Relaxed crystal structures

CaBeO2 (P3121), relaxed in r2SCAN:
{"group": "P3_121", "cell": {"a": 5.043, "c": 5.709}, "sites": [["Ca", "3a", 0.3486, 0, "1/3"], ["Be", "3b", 0.4397, 0, "5/6"], ["O", "6c", 0.1476, 0.7231, 0.9618]]}

CaZnO2 (P3m1), relaxed in r2SCAN:
{"group": "P3m1", "cell": {"a": 3.339, "c": 5.426}, "sites": [["Ca", "1a", 0, 0, 0], ["O", "1b", "1/3", "2/3", 0.1953], ["Zn", "1b", "1/3", "2/3", 0.5372], ["O", "1c", "2/3", "1/3", 0.6985]]}

CaSiTeO6 (P-31c), relaxed in r2SCAN:
{"group": "P-31c", "cell": {"a": 4.922, "c": 10.139}, "sites": [["Ca", "2b", 0, 0, 0], ["Si", "2c", "1/3", "2/3", 0.25], ["Te", "2d", "2/3", "1/3", 0.25], ["O", "12i", 0.3657, -0.0193, 0.1482]]}

CaSiTeO6 (P21/c), relaxed in r2SCAN:
{"group": "P2_1/n", "cell": {"a": 4.943, "b": 10.935, "c": 8.267, "beta": 90.96}, "sites": [["Ca", "4e", 0.9275, 0.5947, 0.1101], ["Te", "4e", 0.4878, 0.3594, 0.2217], ["Si", "4e", 0.9942, 0.1601, 0.1377], ["O", "4e", 0.3122, 0.191, 0.1775], ["O", "4e", 0.9321, 0.1888, -0.0537], ["O", "4e", 0.8013, 0.2437, 0.2558], ["O", "4e", 0.8926, 1.0211, 0.1832], ["O", "4e", 0.1516, 0.4213, 0.1751], ["O", "4e", 0.6417, 0.3977, 0.0291]]}

CaSiTeO6 (P-6c2), relaxed in r2SCAN:
{"group": "P-6c2", "cell": {"a": 4.909, "c": 10.278}, "sites": [["Ca", "2b", 0, 0, 0.25], ["Si", "2c", "1/3", "2/3", 0], ["Te", "2e", "2/3", "1/3", 0], ["O", "12l", 0.3649, -0.019, 0.1005]]}
